Relaxed crystal structures

HfTi3As2 (I4mm), relaxed in r2SCAN:
{"group": "I4mm", "cell": {"a": 3.711, "c": 14.479}, "sites": [["Hf", "2a", 0, 0, 0], ["Ti", "2a", 0, 0, 0.3586], ["Ti", "4b", 0, 0.5, 0.1823], ["As", "2a", 0, 0, 0.5474], ["As", "2a", 0, 0, 0.8144]]}

Ti3NbAs2 (I4mm), relaxed in r2SCAN:
{"group": "I4mm", "cell": {"a": 3.701, "c": 14.109}, "sites": [["Nb", "2a", 0, 0, 0], ["Ti", "2a", 0, 0, 0.3551], ["Ti", "4b", 0, 0.5, 0.1771], ["As", "2a", 0, 0, 0.5407], ["As", "2a", 0, 0, 0.8134]]}

Ti3CrCo2 (Cmmm), relaxed in r2SCAN:
{"group": "Cmmm", "cell": {"a": 4.271, "b": 12.812, "c": 2.973}, "sites": [["Ti", "2a", 0, 0, 0], ["Ti", "4i", 0, 0.3323, 0], ["Cr", "2c", 0.5, 0, 0.5], ["Co", "4j", 0, 0.1662, 0.5]]}
